Relaxed point defects in HgCdTeSe (I212121)

Each is one defect in a periodic cell, named by the atoms that it adds and removes. Nearby atoms may have rearranged, and its site needn't be the most stable one. Unless it was free, the lattice is the bulk crystal's, which may come from another functional.

Cd in place of one Se atom (Cd13Hg12Se11Te12, charge +4), relaxed in r2SCAN+rVV10:
48
Lattice="-3.1613 -9.4958 -6.3065 3.1613 -9.4958 6.3065 -12.6452 0 0" pbc="T T T"
Te -3.116 -7.936 -4.854
Se -6.237 -11.016 -4.847
Te -9.455 -8.015 -4.81
Se -12.553 -11.102 -4.68
Hg -7.903 -12.275 -3.356
Hg -14.123 -12.77 -3.314
Hg -14.126 -6.429 -3.254
Hg -4.767 -9.447 -3.238
Hg -7.923 -6.408 -3.176
Hg -11.086 -9.475 -3.108
Te -3.195 -11.171 -1.698
Se -6.361 -8.014 -1.693
Se -12.657 -14.184 -1.566
Se -12.577 -7.849 -1.635
Te -3.026 -4.77 -1.595
Se -6.355 -14.044 -1.511
Te -9.514 -11.119 -1.492
Te -9.436 -4.8 -1.497
Cd -1.201 -9.748 -0.499
Cd -5.132 -6.107 -0.535
Cd -1.543 -15.699 -0.061
Cd -1.531 -2.976 -0.058
Cd -7.952 -2.901 -0.108
Cd -4.728 -0.17 -0.082
Cd -7.85 -9.382 -0.047
Cd -11.008 -6.552 0.031
Cd -11.066 -12.856 0.072
Cd -4.498 -12.687 0.217
Cd -11.152 -0.399 0.152
Cd -7.787 -15.585 0.265
Te -0.031 -4.808 1.44
Te -6.345 -11.114 1.543
Se -9.446 -8.021 1.522
Se -3.152 -14.412 1.579
Se -9.487 -14.224 1.64
Te -0.02 -11.1 1.566
Te -6.431 -4.798 1.55
Hg -1.605 -12.866 3.027
Hg -10.928 -9.549 3.092
Hg -7.941 -12.752 3.214
Hg -8.33 -6.44 3.233
Cd -4.818 -6.059 3.402
Hg -4.991 -9.923 3.583
Hg -1.27 -5.911 3.615
Se -3.03 -11.203 4.678
Se -9.435 -11.093 4.666
Te 0.072 -7.985 4.728
Te -6.351 -7.864 4.878

Cd in place of one Se atom (Cd13Hg12Se11Te12, charge -2), loosely relaxed in r2SCAN+rVV10:
48
Lattice="-3.1613 -9.4958 -6.3065 3.1613 -9.4958 6.3065 -12.6452 0 0" pbc="T T T"
Te -9.558 -7.855 -4.839
Se -12.662 -11.116 -4.732
Te -3.198 -7.946 -4.664
Se -6.362 -11.179 -4.65
Hg -11.118 -9.533 -3.224
Hg -14.042 -6.33 -3.205
Hg -7.885 -6.291 -3.211
Hg -7.87 -12.884 -3.133
Hg -14.099 -12.736 -3.138
Hg -4.88 -9.656 -3.089
Se -6.425 -7.934 -1.676
Te -3.046 -4.582 -1.731
Te -9.467 -11.078 -1.574
Se -12.599 -7.896 -1.599
Te -9.564 -4.71 -1.585
Se -12.577 -14.248 -1.521
Te -3.112 -11.11 -1.479
Se -6.331 -14.003 -1.27
Se -5.993 -2.093 -1.099
Cd -2.24 -8.618 -0.458
Cd -4.49 -6.59 -0.466
Cd -1.564 -15.661 0.046
Cd -8.059 -15.576 -0.049
Cd -11.107 -6.416 0.046
Cd -11.071 -0.093 -0.011
Cd -11.248 -12.552 0.052
Cd -7.922 -9.338 0.053
Cd -1.524 -3.008 0.075
Cd -4.657 -0.123 0.079
Cd -7.939 -3.284 0.21
Cd -4.864 -12.486 0.285
Te -0.302 -10.664 1.305
Se -9.624 -14.107 1.502
Te -6.186 -5.117 1.542
Se -3.196 -14.171 1.566
Se -9.547 -7.898 1.603
Te -0.05 -4.772 1.669
Cd -3.612 -7.816 1.817
Te -6.344 -10.773 1.88
Hg -1.556 -12.537 2.91
Hg -8.093 -12.557 3.035
Hg 1.503 -9.533 3.135
Hg -7.955 -6.536 3.319
Hg -2.04 -6.288 3.26
Hg -3.713 -9.911 3.369
Se -9.556 -11.013 4.753
Te -6.153 -8.059 4.762
Te -0.018 -7.837 4.805

Cd in place of one Se atom (Cd13Hg12Se11Te12, charge -1, atomic moments summing to 0.6 μB), relaxed in r2SCAN+rVV10:
48
Lattice="-3.1613 -9.4958 -6.3065 3.1613 -9.4958 6.3065 -12.6452 0 0" pbc="T T T"
Cd -14.333 -9.731 -6.144
Te -9.534 -7.889 -4.856
Se -12.626 -11.226 -4.735
Se -6.365 -11.246 -4.694
Te -3.194 -7.935 -4.563
Hg -11.108 -9.586 -3.258
Hg -14.2 -12.844 -3.248
Hg -7.903 -6.297 -3.233
Hg -14.028 -6.188 -3.248
Hg -7.876 -12.868 -3.126
Hg -4.949 -9.674 -3.116
Te -3.166 -4.538 -1.771
Se -6.458 -7.965 -1.69
Se -12.517 -7.824 -1.741
Se -12.599 -14.227 -1.568
Te -9.454 -11.093 -1.565
Te -3.109 -11.129 -1.573
Te -9.507 -4.755 -1.504
Se -6.303 -14.117 -1.355
Cd -2.073 -8.685 -0.619
Cd -4.469 -6.685 -0.566
Cd -11.27 -12.563 0.021
Cd -1.464 -15.606 0.12
Cd -8.014 -15.496 0.094
Cd -7.892 -9.368 0.069
Cd -11.122 -6.46 0.079
Cd -7.783 -3.24 0.131
Cd -1.536 -3.137 0.056
Cd -4.68 -0.206 0.073
Cd -4.771 -12.603 0.18
Te -0.311 -10.637 1.279
Te -6.089 -5.114 1.467
Se -3.164 -14.183 1.595
Se -9.554 -13.942 1.559
Se -9.525 -7.942 1.605
Cd -3.29 -7.784 1.664
Te -0.205 -4.971 1.709
Te -6.204 -10.818 1.786
Hg -1.685 -12.377 2.956
Hg -11.084 -9.629 3.09
Hg -7.909 -12.526 3.181
Hg -7.954 -6.414 3.162
Hg -4.431 -9.215 3.607
Hg -1.898 -6.66 3.647
Se -9.541 -11.085 4.787
Se -3.133 -11.182 4.91
Te 0.198 -7.987 4.97
Te -6.474 -7.857 5.049

Cd in place of one Te atom (Cd13Hg12Se12Te11, charge +4), relaxed in r2SCAN+rVV10:
48
Lattice="-3.1613 -9.4958 -6.3065 3.1613 -9.4958 6.3065 -12.6452 0 0" pbc="T T T"
Te -9.541 -8.023 -4.879
Se -6.335 -11.155 -4.758
Se -12.605 -11.098 -4.727
Hg -14.07 -12.865 -3.427
Hg -7.763 -12.873 -3.236
Hg -8.32 -6.328 -3.195
Hg -11.075 -9.571 -3.126
Hg -13.62 -6.064 -2.91
Cd -5.209 -6.035 -2.925
Hg -5.103 -9.964 -2.803
Se -12.559 -14.224 -1.671
Te -9.355 -11.154 -1.654
Se -6.28 -14.311 -1.587
Te -2.973 -11.184 -1.646
Se -12.633 -8.037 -1.602
Se -6.321 -7.964 -1.585
Te -3.109 -4.831 -1.54
Te -9.519 -4.65 -1.447
Cd -1.878 -15.191 -0.35
Cd -10.779 -0.532 -0.347
Cd -4.843 -12.668 -0.169
Cd -11.037 -12.763 -0.117
Cd -11.088 -6.542 -0.068
Cd -7.882 -15.658 -0.009
Cd -1.638 -9.36 0.012
Cd -4.651 -0.163 -0.016
Cd -8.02 -9.49 0.105
Cd -7.792 -2.987 0.054
Cd -1.42 -2.929 0.112
Cd -4.674 -6.644 0.205
Te 0.125 -11.009 1.448
Se -9.469 -14.187 1.474
Se -9.473 -7.876 1.506
Te -0.08 -4.901 1.504
Te -6.32 -4.844 1.5
Se -3.211 -14.08 1.594
Te -6.249 -11.038 1.572
Se -3.078 -8.004 1.695
Hg -7.94 -12.675 3.06
Hg -10.905 -9.421 3.085
Hg -7.98 -6.418 3.109
Hg -1.511 -12.319 3.158
Hg -4.654 -9.467 3.262
Hg -1.599 -6.464 3.289
Se -9.525 -11.13 4.631
Se -3.12 -11.053 4.769
Te -6.36 -7.885 4.808
Te 0.168 -7.954 4.854

Cd in place of one Te atom (Cd13Hg12Se12Te11, charge -2), loosely relaxed in r2SCAN+rVV10:
48
Lattice="-3.1613 -9.4958 -6.3065 3.1613 -9.4958 6.3065 -12.6452 0 0" pbc="T T T"
Cd -13.905 -9.447 -6.255
Se -6.268 -11.177 -4.79
Se -12.526 -11.049 -4.691
Te -9.516 -7.934 -4.74
Hg -13.798 -7.425 -4.108
Hg -7.843 -12.645 -3.277
Hg -1.608 -12.481 -3.16
Hg -4.8 -8.992 -3.233
Hg -7.825 -6.354 -3.139
Hg -11.128 -9.457 -2.936
Te -2.895 -5.121 -1.883
Se -12.638 -14.059 -1.649
Se -6.312 -14.148 -1.584
Te -9.43 -11.119 -1.477
Te -3.242 -10.954 -1.518
Se -12.654 -7.836 -1.484
Te -9.525 -4.724 -1.523
Se -6.505 -7.834 -1.359
Cd -1.686 -15.437 -0.173
Cd -4.654 -6.391 -0.13
Cd -1.727 -3.206 -0.149
Cd -4.696 -12.772 0.011
Cd -1.476 -9.415 0.023
Cd -7.876 -3.032 -0.001
Cd -7.838 -15.513 0.068
Cd -11.028 -12.839 0.099
Cd -11.047 -6.475 0.088
Cd -4.722 -0.217 0.072
Cd -7.986 -9.331 0.166
Cd -0.431 -17.5 0.938
Se -3.15 -7.913 1.466
Te -6.33 -4.814 1.52
Se -3.179 -14.2 1.639
Te -6.391 -11.142 1.626
Te -0.024 -4.714 1.564
Se -9.499 -14.274 1.7
Te -0.005 -11.147 1.679
Se -9.566 -7.924 1.743
Hg -4.568 -9.544 3.001
Hg -1.771 -6.324 3.114
Hg -8.048 -6.324 3.25
Hg -8.165 -12.586 3.312
Hg 1.612 -9.55 3.321
Hg -1.573 -12.831 3.443
Se -3.146 -11.085 4.721
Te -6.111 -7.806 4.657
Te -0.136 -7.856 4.767
Se -9.457 -10.923 5.023

Cd in place of one Te atom (Cd13Hg12Se12Te11, charge -1, atomic moments summing to 0.6 μB), relaxed in r2SCAN+rVV10:
48
Lattice="-3.1613 -9.4958 -6.3065 3.1613 -9.4958 6.3065 -12.6452 0 0" pbc="T T T"
Cd -13.914 -9.48 -6.181
Cd -3.678 -8.049 -5.133
Se -6.345 -11.193 -4.803
Te -9.539 -7.924 -4.747
Se -12.534 -11.087 -4.641
Hg -13.805 -7.314 -4.15
Hg -7.85 -12.679 -3.201
Hg -4.99 -9.328 -3.194
Hg -7.87 -6.306 -3.191
Hg -14.198 -12.597 -3.134
Hg -11.143 -9.45 -2.936
Te -2.887 -5.059 -1.863
Se -6.279 -14.173 -1.584
Te -3.194 -10.963 -1.564
Se -12.638 -14.178 -1.55
Te -9.435 -11.102 -1.479
Se -12.69 -7.812 -1.545
Se -6.436 -7.816 -1.477
Te -9.508 -4.72 -1.504
Cd -1.789 -15.453 -0.115
Cd -4.635 -6.376 -0.123
Cd -1.67 -3.159 -0.14
Cd -7.855 -15.507 0.049
Cd -4.72 -12.728 -0.005
Cd -1.481 -9.363 0.015
Cd -11.068 -6.493 0.046
Cd -7.869 -3.01 0.009
Cd -4.75 -0.166 0.046
Cd -11.032 -12.824 0.098
Cd -7.918 -9.311 0.094
Se -3.154 -7.904 1.493
Te -6.325 -4.804 1.521
Se -3.192 -14.131 1.649
Te -6.383 -11.108 1.614
Te -0.004 -11.108 1.65
Te -0.013 -4.722 1.556
Se -9.485 -14.244 1.689
Se -9.518 -7.906 1.663
Hg -4.59 -9.52 3.034
Hg -1.731 -6.336 3.113
Hg -10.939 -9.551 3.241
Hg -8.018 -6.329 3.209
Hg -8.116 -12.598 3.312
Hg -1.552 -12.767 3.43
Se -3.156 -11.065 4.724
Te -0.063 -7.894 4.743
Te -6.159 -7.83 4.702
Se -9.425 -10.91 5.006

Hg in place of one Te atom (Cd32Hg33Se32Te31, charge +2), relaxed in r2SCAN+rVV10:
128
Lattice="12.6452 0 12.6131 -12.6452 0 12.6131 0 -12.661 12.6131" pbc="T T T"
Hg -1.996 -0.306 3.41
Te 0.076 -1.555 4.72
Cd -1.555 -3.29 6.295
Te -3.162 -1.574 7.843
Te 3.156 -1.571 7.841
Se 0.009 -4.726 7.878
Hg -1.492 -6.296 9.437
Hg -4.836 -3.165 9.447
Hg 1.496 -3.156 9.46
Hg -7.813 -0.014 9.471
Hg -1.504 -0.024 9.478
Hg 4.83 0 9.455
Se 0.04 -7.907 11.032
Se -6.329 -1.588 11.049
Se 0.01 -1.582 11.04
Se 6.326 -1.582 11.029
Te -3.161 -4.741 11.075
Te 3.18 -4.74 11.058
Cd -1.774 -9.118 12.421
Cd -10.872 -0.373 12.426
Cd -4.745 -6.476 12.621
Cd 1.572 -6.439 12.605
Cd -7.9 -3.009 12.629
Cd -1.59 -2.98 12.601
Cd 4.732 -2.978 12.604
Cd -4.733 -0.166 12.594
Cd 1.571 -0.15 12.614
Cd 7.866 -0.15 12.613
Se 3.2 -7.864 14.147
Te 6.319 -4.75 14.121
Se 9.449 -1.636 14.142
Hg 0.005 -11.075 14.166
Se -3.162 -7.903 14.238
Te -6.322 -4.746 14.179
Te 0.027 -4.696 14.15
Se -9.486 -1.588 14.246
Se -3.161 -1.572 14.189
Se 3.156 -1.574 14.187
Hg -4.756 -9.489 15.722
Hg -1.669 -6.212 15.722
Hg -10.967 -3.293 15.729
Hg -7.882 -0.015 15.734
Hg -7.996 -6.354 15.753
Hg 4.713 -6.285 15.807
Hg 7.951 -3.236 15.797
Hg -4.638 -3.148 15.751
Hg 1.704 -3.139 15.79
Hg -1.661 -0.004 15.754
Hg 4.636 -0.027 15.779
Hg 2.011 -9.197 16.033
Se 3.192 -11.122 17.338
Se -3.184 -11.041 17.326
Te -0.069 -7.944 17.33
Te -6.33 -7.91 17.397
Te 6.336 -7.923 17.393
Se -9.474 -4.769 17.358
Se 3.148 -4.762 17.36
Se -3.166 -4.736 17.354
Se 9.506 -4.747 17.364
Te -6.305 -1.592 17.4
Te -0.004 -1.586 17.378
Te 6.323 -1.589 17.384
Cd -4.763 -12.488 18.93
Cd -7.915 -9.667 18.921
Cd 4.758 -9.664 18.945
Cd -11.077 -6.176 18.922
Cd -4.74 -6.164 18.923
Cd 1.548 -6.199 18.905
Cd 7.914 -6.166 18.938
Cd -7.913 -3.324 18.921
Cd -1.578 -3.318 18.921
Cd 4.724 -3.325 18.931
Cd 1.569 -12.452 18.969
Cd -1.572 -9.703 18.96
Te -3.16 -7.926 20.448
Se -6.341 -11.078 20.515
Se -0.002 -11.076 20.544
Se 6.341 -11.077 20.523
Te -9.472 -7.902 20.468
Te 3.154 -7.915 20.459
Te 9.498 -7.921 20.482
Se -0.012 -4.765 20.49
Se -6.325 -4.744 20.49
Se 6.319 -4.744 20.498
Te -3.178 -1.595 20.469
Te 3.147 -1.57 20.478
Hg -11.164 -9.501 21.994
Hg 1.513 -3.218 22.047
Hg -1.461 -0.019 21.986
Hg -4.815 -9.515 22.067
Hg 1.515 -9.488 22.096
Hg 7.83 -9.495 22.091
Hg -1.481 -6.362 22.063
Hg -7.79 -6.33 22.07
Hg 4.844 -6.339 22.057
Hg -4.841 -3.185 22.078
Se -6.313 -7.923 23.639
Se -0.024 -1.601 23.644
Te -3.152 -11.076 23.689
Te 3.169 -11.088 23.688
Te 9.534 -11.129 23.697
Te -9.515 -11.038 23.701
Se 0.001 -7.922 23.655
Se 6.338 -7.911 23.658
Te -3.16 -4.77 23.669
Te 3.176 -4.758 23.694
Cd -7.859 -9.34 25.23
Cd -1.577 -9.333 25.231
Cd 4.734 -9.32 25.206
Cd -4.734 -6.513 25.216
Cd 1.592 -6.511 25.213
Cd -1.564 -3.062 25.217
Te -6.283 -11.062 26.765
Te -0.003 -11.076 26.774
Te 6.281 -11.096 26.758
Se -3.162 -7.917 26.806
Se 3.163 -7.92 26.802
Te -0.023 -4.803 26.77
Hg -4.62 -9.489 28.396
Hg 1.68 -9.51 28.36
Hg -1.689 -6.374 28.41
Se -3.155 -11.091 29.956
Se 3.169 -11.078 29.95
Te 0.018 -7.927 29.989
Cd -4.735 -12.483 31.539
Cd 1.59 -12.504 31.501
Cd -1.591 -9.648 31.509
Se 0.002 -11.079 33.074

Hg in place of one Se atom (Cd32Hg33Se31Te32, charge +2), relaxed in r2SCAN+rVV10:
128
Lattice="12.6452 0 12.6131 -12.6452 0 12.6131 0 -12.661 12.6131" pbc="T T T"
Te -0.059 -1.6 4.727
Cd 1.833 -0.079 6.018
Cd -1.577 -3.367 6.321
Te -3.182 -1.586 7.816
Se -0.025 -4.805 7.878
Te 3.145 -1.584 7.93
Hg 1.483 -3.31 9.441
Hg -1.51 -6.387 9.474
Hg -4.854 -3.204 9.482
Hg -7.84 -0.033 9.48
Hg -1.74 -0.315 9.789
Se 0.006 -7.933 11.037
Se -6.307 -1.576 11.05
Se 6.326 -1.594 11.042
Te -3.148 -4.757 11.078
Te 3.188 -4.76 11.089
Se 0.066 -1.659 11.088
Cd -1.601 -9.322 12.597
Cd -4.755 -6.491 12.616
Cd 1.57 -6.501 12.598
Cd -7.9 -2.999 12.617
Cd 4.74 -2.988 12.629
Cd -11.052 -0.177 12.594
Cd 7.902 -0.156 12.599
Cd -4.735 -0.148 12.629
Cd -1.58 -3.043 12.671
Cd 1.546 -0.15 12.689
Te -0.005 -11.083 14.115
Se -3.163 -7.912 14.197
Se 3.178 -7.895 14.176
Te 0.026 -4.767 14.185
Te -6.325 -4.746 14.169
Te 6.321 -4.744 14.157
Se -9.486 -1.58 14.2
Se -3.166 -1.586 14.203
Se 3.16 -1.58 14.207
Se 9.462 -1.595 14.178
Hg -1.676 -12.657 15.67
Hg -4.708 -9.484 15.709
Hg 1.687 -9.524 15.654
Hg -10.947 -3.2 15.749
Hg -7.918 -0.029 15.718
Hg -7.971 -6.334 15.782
Hg -1.686 -6.318 15.76
Hg 4.662 -6.323 15.766
Hg -4.647 -3.184 15.776
Hg 1.676 -3.154 15.781
Hg 7.997 -3.184 15.762
Hg -1.684 -0.029 15.785
Hg 4.64 -0.013 15.795
Se -3.206 -11.127 17.286
Se 3.219 -11.037 17.286
Te 0.07 -7.911 17.338
Se 3.166 -4.75 17.346
Se 9.483 -4.751 17.35
Te -6.308 -7.921 17.402
Te 6.328 -7.908 17.375
Se -3.156 -4.763 17.366
Se -9.479 -4.75 17.361
Te -6.316 -1.593 17.397
Te 0.006 -1.577 17.383
Te 6.331 -1.597 17.379
Cd -1.836 -9.409 18.627
Cd -4.79 -12.478 18.913
Cd 4.792 -9.673 18.918
Cd -7.934 -9.647 18.913
Cd -11.063 -6.192 18.904
Cd -4.729 -6.179 18.947
Cd 7.905 -6.168 18.922
Cd 1.571 -6.123 18.93
Cd -7.913 -3.318 18.937
Cd -1.592 -3.3 18.906
Cd 4.727 -3.317 18.92
Te 3.177 -7.907 20.431
Se -6.375 -11.098 20.491
Hg 0.003 -11.078 20.481
Se 6.373 -11.059 20.494
Te -9.498 -7.919 20.475
Te -3.142 -7.918 20.548
Te 9.479 -7.923 20.452
Se -6.322 -4.745 20.502
Se 0.02 -4.688 20.489
Se 6.316 -4.745 20.487
Te -3.154 -1.576 20.472
Te 3.152 -1.574 20.457
Hg 4.951 -12.659 22.031
Hg -4.94 -9.522 22.041
Hg -7.811 -6.345 22.049
Hg -11.159 -9.518 22.064
Hg 7.852 -9.482 22.103
Hg 4.86 -6.311 22.093
Hg -1.476 -6.193 22.052
Hg -4.822 -3.161 22.053
Hg 1.52 -3.136 22.098
Hg -1.476 0.001 22.06
Hg 1.754 -9.186 22.415
Se -0.002 -1.579 23.649
Te 3.178 -11.159 23.691
Te -9.486 -11.08 23.684
Te 9.496 -11.094 23.686
Te -3.16 -11.006 23.699
Se -6.319 -7.909 23.654
Se 6.313 -7.931 23.663
Se -0.056 -7.837 23.704
Te 3.157 -4.756 23.697
Te -3.179 -4.74 23.704
Cd -7.91 -9.335 25.211
Cd 4.731 -9.347 25.242
Cd -4.746 -6.499 25.243
Cd -1.579 -2.988 25.217
Cd -1.541 -9.337 25.311
Cd 1.581 -6.453 25.297
Te 0 -11.082 26.829
Te 6.294 -11.111 26.768
Te -6.297 -11.046 26.766
Se -3.162 -7.91 26.82
Se 3.166 -7.914 26.823
Te -0.036 -4.732 26.8
Hg -4.626 -9.5 28.402
Hg 1.694 -9.49 28.4
Hg -1.67 -6.353 28.404
Se -3.149 -11.086 29.962
Se 3.154 -11.089 29.968
Te -0.003 -7.932 29.998
Cd -4.72 -12.508 31.524
Cd 1.564 -12.489 31.538
Cd -1.582 -9.669 31.535
Se -0.007 -11.077 33.113

Te in place of one Hg atom (Cd32Hg31Se32Te33, charge +2), relaxed in r2SCAN+rVV10:
128
Lattice="12.6452 0 12.6131 -12.6452 0 12.6131 0 -12.661 12.6131" pbc="T T T"
Hg -1.7 -0.007 3.153
Te 0.057 -1.513 4.767
Cd -1.523 -3.279 6.298
Te -3.137 -1.555 7.835
Te 3.2 -1.515 7.818
Se 0.016 -4.738 7.88
Hg -4.75 -3.193 9.418
Hg 1.532 -3.146 9.391
Hg -7.792 -0.009 9.374
Hg -1.47 -6.326 9.456
Se 0.023 -7.912 11.039
Se -6.295 -1.592 10.975
Se 0.043 -1.572 11.008
Se 6.341 -1.583 11.047
Te -3.138 -4.756 11.086
Te 3.182 -4.706 11.054
Cd -7.799 -3.12 12.457
Cd -11.069 -0.174 12.534
Cd -1.527 -9.364 12.605
Cd -4.718 -6.528 12.601
Cd 1.61 -6.466 12.572
Cd -1.513 -3.008 12.569
Cd 4.746 -2.977 12.622
Cd -4.768 -0.25 12.611
Cd 1.59 -0.151 12.6
Cd 7.895 -0.142 12.62
Se -9.492 -1.766 14.058
Te 0.035 -11.128 14.16
Se -3.114 -7.925 14.175
Se 3.198 -7.874 14.174
Te -6.352 -4.823 14.152
Te 0.012 -4.763 14.16
Te 6.354 -4.702 14.161
Se 3.164 -1.56 14.191
Se 9.48 -1.571 14.191
Se -3.076 -1.548 14.163
Hg -4.393 -3.395 15.462
Hg 1.526 -9.309 15.634
Hg -4.619 -9.501 15.708
Hg 4.647 -6.235 15.727
Hg 1.681 -3.158 15.724
Hg -8.01 -6.426 15.805
Hg -1.664 -6.337 15.767
Hg 8.028 -3.148 15.798
Te -8.164 -0.078 15.796
Hg -1.541 -0.001 15.766
Hg 4.668 -0.005 15.764
Hg -11.07 -3.282 15.858
Te -6.185 -1.638 17.229
Se -3.159 -11.073 17.333
Se 3.162 -4.724 17.343
Se 3.111 -10.824 17.404
Te -6.291 -7.95 17.372
Te -0.03 -7.894 17.432
Te 6.285 -7.841 17.399
Se -9.441 -4.752 17.354
Se -3.175 -4.761 17.362
Se 9.531 -4.72 17.357
Te 0.03 -1.603 17.397
Te 6.329 -1.581 17.382
Cd -4.74 -12.491 18.902
Cd 1.604 -12.4 18.944
Cd -7.908 -9.664 18.904
Cd -1.617 -9.672 18.941
Cd -11.038 -6.162 18.938
Cd -4.787 -6.174 18.927
Cd 1.593 -6.13 18.915
Cd 7.932 -6.123 18.92
Cd -7.892 -3.27 18.897
Cd -1.601 -3.306 18.913
Cd 4.761 -3.331 18.919
Cd 4.793 -9.568 19.039
Te 9.504 -7.894 20.449
Te -3.23 -1.586 20.425
Se -6.307 -11.063 20.481
Se -0.039 -11.072 20.532
Se 6.331 -11.07 20.533
Te -9.466 -7.925 20.472
Te -3.177 -7.896 20.472
Te 3.124 -7.873 20.505
Se -6.345 -4.721 20.484
Se -0.027 -4.739 20.482
Se 6.334 -4.74 20.508
Te 3.157 -1.599 20.453
Hg 1.46 -3.157 22.04
Hg -1.538 0 22.017
Hg -1.526 -12.659 22.127
Hg 4.844 -12.658 22.128
Hg -11.137 -9.493 22.089
Hg -4.846 -9.475 22.059
Hg 1.465 -9.5 22.082
Hg 7.878 -9.484 22.07
Hg -7.816 -6.331 22.078
Hg -1.479 -6.329 22.066
Hg 4.864 -6.333 22.073
Hg -4.837 -3.188 22.086
Se 6.344 -7.923 23.635
Te 3.118 -4.774 23.643
Se -0.034 -1.586 23.619
Te -9.442 -11.115 23.667
Te -3.242 -11.08 23.732
Te 3.164 -11.053 23.688
Te 9.501 -11.085 23.693
Se -6.349 -7.954 23.693
Se -0.029 -7.917 23.664
Te -3.168 -4.765 23.685
Cd -1.61 -9.346 25.22
Cd 4.757 -9.314 25.215
Cd -4.785 -6.483 25.217
Cd 1.567 -6.504 25.223
Cd -1.611 -2.983 25.206
Cd -7.928 -9.39 25.254
Te -0.03 -4.748 26.745
Te 6.312 -11.068 26.77
Te 0.019 -11.048 26.751
Se -3.19 -7.911 26.797
Se 3.152 -7.916 26.793
Te -6.301 -11.133 26.954
Hg 1.689 -9.5 28.39
Hg -1.669 -6.34 28.39
Hg -4.454 -9.297 28.657
Se -3.096 -11.11 29.979
Se 3.166 -11.089 29.953
Te 0.025 -7.901 29.99
Cd 1.591 -12.486 31.538
Cd -4.772 -12.43 31.528
Cd -1.532 -9.644 31.558
Se 0.022 -11.084 33.133

One Hg vacancy (Cd32Hg31Se32Te32, charge -2), relaxed in r2SCAN+rVV10:
127
Lattice="12.6452 0 12.6131 -12.6452 0 12.6131 0 -12.661 12.6131" pbc="T T T"
Hg -1.576 -0.009 3.15
Te 0.08 -1.593 4.752
Cd -1.552 -3.305 6.267
Te -3.155 -1.59 7.849
Te 3.163 -1.592 7.811
Se 0.008 -4.742 7.874
Hg -1.474 -6.334 9.446
Hg 1.517 -3.155 9.442
Hg 4.84 -0.002 9.382
Hg -4.851 -3.138 9.485
Hg -7.808 -0.007 9.524
Se 0.008 -7.917 11.042
Se -0.001 -1.591 11.046
Se 6.322 -1.577 11.03
Te -3.155 -4.751 11.065
Te 3.166 -4.762 11.077
Se -6.312 -1.58 11.082
Cd -1.555 -9.347 12.638
Cd -4.759 -6.476 12.623
Cd 1.609 -6.528 12.637
Cd -1.613 -2.98 12.63
Cd 4.753 -3.006 12.609
Cd 7.91 -0.164 12.604
Cd 1.572 -0.147 12.61
Cd -7.966 -2.928 12.698
Cd -10.98 -0.243 12.675
Cd -4.862 -0.06 12.755
Te 0 -4.751 14.146
Te 0.064 -11.07 14.161
Se 3.167 -7.978 14.194
Se -3.159 -7.911 14.192
Te 6.304 -4.767 14.175
Te -6.289 -4.696 14.169
Se -3.216 -1.602 14.203
Se 3.157 -1.585 14.19
Se 9.504 -1.568 14.195
Se -9.253 -1.327 14.302
Hg -10.773 -2.985 15.596
Hg -7.993 -6.246 15.749
Hg 8.013 -3.178 15.733
Hg -4.633 -9.497 15.781
Hg 4.657 -6.433 15.778
Hg -1.657 -6.337 15.781
Hg 1.672 -3.185 15.773
Hg -1.762 -0.009 15.764
Hg 4.655 -0.008 15.763
Hg 1.854 -9.67 15.887
Hg -4.767 -3.044 15.961
Te -6.57 -1.37 17.148
Se 3.348 -11.286 17.253
Se -3.138 -11.094 17.341
Te 0.053 -7.956 17.329
Se 3.172 -4.773 17.341
Se 9.491 -4.753 17.343
Se -9.472 -4.677 17.332
Se -3.167 -4.742 17.341
Te 6.364 -7.974 17.36
Te -6.332 -7.9 17.36
Te -0.011 -1.577 17.361
Te 6.337 -1.591 17.374
Cd 4.672 -9.707 18.838
Cd -7.777 -3.23 18.82
Cd -4.737 -12.489 18.922
Cd 1.642 -12.409 18.862
Cd -7.894 -9.651 18.918
Cd -1.558 -9.642 18.899
Cd -4.74 -6.168 18.918
Cd 1.565 -6.186 18.909
Cd 7.884 -6.181 18.896
Cd -11.032 -6.124 18.881
Cd -1.592 -3.32 18.919
Cd 4.732 -3.329 18.916
Se 6.327 -11.083 20.447
Te -3.19 -1.562 20.437
Se -6.33 -11.087 20.508
Se -0.001 -11.084 20.496
Te -9.488 -7.899 20.456
Te -3.162 -7.924 20.469
Te 3.173 -7.919 20.454
Te 9.482 -7.914 20.463
Se -6.326 -4.735 20.486
Se 0.001 -4.744 20.498
Se 6.329 -4.739 20.499
Te 3.169 -1.574 20.476
Hg 7.795 -9.537 22.035
Hg -1.501 -12.653 22.082
Hg -11.133 -9.515 22.075
Hg -4.827 -9.512 22.092
Hg 1.496 -9.499 22.057
Hg -7.789 -6.343 22.071
Hg -1.483 -6.337 22.069
Hg 4.834 -6.33 22.07
Hg -4.819 -3.171 22.061
Hg 1.5 -3.173 22.088
Hg -1.488 -0.019 22.056
Se 6.333 -7.924 23.648
Te -9.48 -11.067 23.715
Te -3.195 -11.11 23.73
Te 3.177 -11.089 23.673
Te 9.498 -11.074 23.683
Se -6.329 -7.943 23.683
Se 0.004 -7.918 23.664
Te -3.148 -4.747 23.697
Te 3.187 -4.731 23.712
Se 0.019 -1.573 23.669
Cd -1.597 -9.338 25.225
Cd 4.733 -9.326 25.223
Cd -4.741 -6.499 25.229
Cd 1.567 -6.464 25.235
Cd -1.549 -3.012 25.246
Cd -7.779 -9.451 25.335
Te -0.022 -11.091 26.789
Te 6.328 -11.073 26.774
Se -3.181 -7.935 26.821
Se 3.168 -7.892 26.809
Te 0.055 -4.702 26.833
Te -6.62 -11.34 27.02
Hg -4.784 -9.655 28.15
Hg 1.669 -9.489 28.355
Hg -1.661 -6.341 28.351
Se -3.215 -11.065 29.94
Se 3.161 -11.078 29.959
Te 0.009 -7.911 29.999
Cd -4.844 -12.602 31.396
Cd 1.573 -12.507 31.53
Cd -1.613 -9.676 31.499
Se -0.008 -11.071 33.1
